Relaxed structures: P-3m1 PtSe2(0001) on Fm-3m CaTe(100)

5 cells of PtSe2(0001) on 3 of CaTe(100), with [1-100] along [001]; the film is strained by +2.3% and −1.6% in the plane and −0.3% along its normal. The learned potential PET-MAD placed the film on the substrate, for up to three pairs of terminations. DFT then relaxed up to 6 Å on each side of the interface, with the rest of the substrate held and the rest of the film rigid, and the same atoms of each slab alone.

The interface (18 Ca, 15 Pt, 30 Se and 18 Te atoms), relaxed in r2SCAN+rVV10:
81
Lattice="4.497 4.497 0 -8.994 4.497 0 0 0 46.08" pbc="T T F"
Te -8.991 4.496 6.977
Te -4.494 4.496 6.977
Te 0.003 4.496 6.977
Ca -2.244 2.248 7.142
Ca -6.741 6.745 7.142
Ca -2.244 6.745 7.142
Te -2.246 2.25 10.234
Ca -8.987 4.5 10.182
Ca -4.49 4.5 10.182
Ca 0.007 4.5 10.182
Te -6.743 6.747 10.234
Te -2.246 6.747 10.234
Te 0 0 13.388
Ca -2.248 2.249 13.388
Ca 2.248 2.249 13.388
Te -4.497 4.497 13.388
Te 0 4.497 13.388
Ca -2.248 6.746 13.388
Ca 0 0 16.567
Te -2.248 2.249 16.567
Te 2.248 2.249 16.567
Ca -4.497 4.497 16.567
Ca 0 4.497 16.567
Te -2.248 6.746 16.567
Ca -2.236 2.262 19.733
Te -4.474 4.516 19.74
Te 0.014 4.51 19.739
Ca -6.744 6.744 19.725
Ca -2.225 6.763 19.741
Te -4.495 8.991 19.731
Te -2.224 2.277 22.894
Ca 0.031 4.519 22.894
Ca -4.44 4.55 22.897
Te -6.77 6.713 22.868
Te -2.185 6.798 22.917
Ca -4.52 8.967 22.872
Se -0.388 2.593 26
Se 3.209 3.532 26
Se -6.737 4.41 25.999
Se -3.165 5.261 25.996
Se 0.465 6.145 25.995
Pt -1.935 1.083 27.309
Pt 1.673 1.985 27.313
Pt -4.652 3.757 27.307
Pt -1.05 4.66 27.307
Pt -3.735 7.367 27.308
Se 0.16 0.467 28.58
Se -2.582 3.153 28.602
Se 1.035 4.076 28.588
Se -5.237 5.836 28.594
Se -1.668 6.728 28.604
Se -0.518 2.496 31.256
Se 3.079 3.396 31.256
Se -6.814 4.295 31.256
Se -3.217 5.195 31.256
Se 0.381 6.094 31.256
Pt 1.565 1.884 32.554
Pt -4.731 3.683 32.554
Pt -1.133 4.582 32.554
Pt 2.465 5.481 32.554
Pt -3.831 7.28 32.554
Se 0.053 0.37 33.849
Se -2.645 3.069 33.849
Se 0.952 3.968 33.849
Se -5.343 5.767 33.849
Se -1.746 6.666 33.849
Se -0.593 2.409 36.543
Se 3.005 3.309 36.543
Se -6.889 4.208 36.543
Se -3.291 5.108 36.543
Se 0.306 6.007 36.543
Pt 1.489 1.793 37.823
Pt -4.807 3.591 37.823
Pt -1.21 4.491 37.823
Pt 2.388 5.39 37.823
Pt -3.908 7.189 37.823
Se -0.027 0.277 39.123
Se -2.725 2.975 39.123
Se 0.872 3.874 39.123
Se -5.423 5.673 39.123
Se -1.826 6.572 39.123

The strained slab of P-3m1 PtSe2(0001) alone (15 Pt and 30 Se atoms), relaxed in r2SCAN+rVV10:
45
Lattice="4.497 4.497 0 -8.994 4.497 0 0 0 26.88" pbc="T T F"
Se -0.396 2.603 6.873
Se 3.2 3.502 6.873
Se -6.693 4.401 6.872
Se -3.095 5.301 6.872
Se 0.502 6.201 6.872
Pt -1.912 1.087 8.173
Pt 1.686 1.985 8.174
Pt -4.61 3.785 8.173
Pt -1.012 4.685 8.174
Pt -3.711 7.382 8.174
Se 0.168 0.468 9.455
Se -2.53 3.167 9.454
Se 1.068 4.065 9.454
Se -5.229 5.865 9.455
Se -1.631 6.765 9.454
Se -0.49 2.519 12.141
Se 3.107 3.419 12.141
Se -6.786 4.318 12.141
Se -3.188 5.217 12.141
Se 0.409 6.117 12.141
Pt -2.004 1.007 13.439
Pt 1.593 1.907 13.439
Pt -4.703 3.705 13.439
Pt -1.105 4.605 13.439
Pt -3.803 7.303 13.439
Se 0.081 0.393 14.734
Se -2.617 3.091 14.734
Se 0.981 3.991 14.734
Se -5.315 5.79 14.734
Se -1.718 6.689 14.734
Se -0.565 2.432 17.427
Se 3.033 3.332 17.427
Se -6.861 4.231 17.427
Se -3.263 5.13 17.427
Se 0.334 6.03 17.427
Pt 1.517 1.816 18.708
Pt -4.779 3.614 18.708
Pt -1.182 4.514 18.708
Pt 2.416 5.413 18.708
Pt -3.88 7.212 18.708
Se 0.001 0.299 20.008
Se -2.697 2.998 20.008
Se 0.9 3.897 20.008
Se -5.395 5.696 20.008
Se -1.798 6.595 20.008
